Computed properties of KNa2Au3Sb2 (R-3m)

This crystal was derived from KNa2Au3P2 (R-3m; itself a constructed crystal) by replacing P by Sb.

The geometry is from HSE06 (our DFT code, 420 eV cutoff) under symmetry constraints. Single-point runs followed with rMGGAC (VASP). Values from r2SCAN (our DFT code) and the machine-learned potential PET-OMAD-S follow a separate relaxation.

Computing times, on virtual CPUs of a shared AMD EPYC server
Method | k-points | One run
HSE06 (our DFT code) | 5×5×5 | 85 s on 4 CPUs
r2SCAN (our DFT code) | 5×5×5 | 59 s on 1 CPU
rMGGAC (VASP) | 5×5×5 | not given
revPBE0 (VASP) | 3×3×3 | not given
PET-OMAD-S | n/a | under 1 s on 1 CPU
One run is the wall time to compute the 8-atom cell from scratch, at fixed geometry with those k-points, plus any analysis of its bands, orbitals and charges, which differs between methods. Semilocal runs correct the energies, forces and stresses of revPBE0 (VASP) for a coarse k-mesh, and a single run's time leaves them out.

Spin-orbit coupling is left out of the properties listed below, though the crystal holds Sb. rMGGAC is the meta-GGA MGGAC with a revised correlation, which also depends on the kinetic energy density.

data_KNa2Au3Sb2
_symmetry_space_group_name_H-M 'R-3m'
_symmetry_Int_Tables_number 166
_cell_length_a 5.942
_cell_length_b 5.942
_cell_length_c 21.238
_cell_angle_alpha 90
_cell_angle_beta 90
_cell_angle_gamma 120
loop_
_atom_site_label
_atom_site_fract_x
_atom_site_fract_y
_atom_site_fract_z
Na1 0 0 0.4204
Sb1 0 0 0.2643
K1 0 0 0
Au1 0 0.5 0.5

Band gap (eV): HSE06 gives 0.53, r2SCAN gives 0.28, rMGGAC gives 0.48
Formation energy (eV/atom): HSE06 gives −0.459, r2SCAN gives −0.490, PET-OMAD-S gives −0.387
Volume per atom (Å³): HSE06 gives 27.06, r2SCAN gives 26.51, PET-OMAD-S gives 25.57
Bulk modulus (GPa): PET-OMAD-S gives 30
Harmonic-mean electron mass (m_e): rMGGAC gives 0.173
Harmonic-mean hole mass (m_e): rMGGAC gives 0.21
Shear modulus (GPa): PET-OMAD-S gives 15

revPBE0 typically makes a semiconductor's gap 0.6 eV too wide. The hybrid revPBE0 in the program VASP disagrees on the band gap, giving 1.41 eV. PBEsol in our DFT code disagrees on the band gap, giving 0.00 eV.

At 0 K, HSE06 finds no imaginary vibration at the zone centre.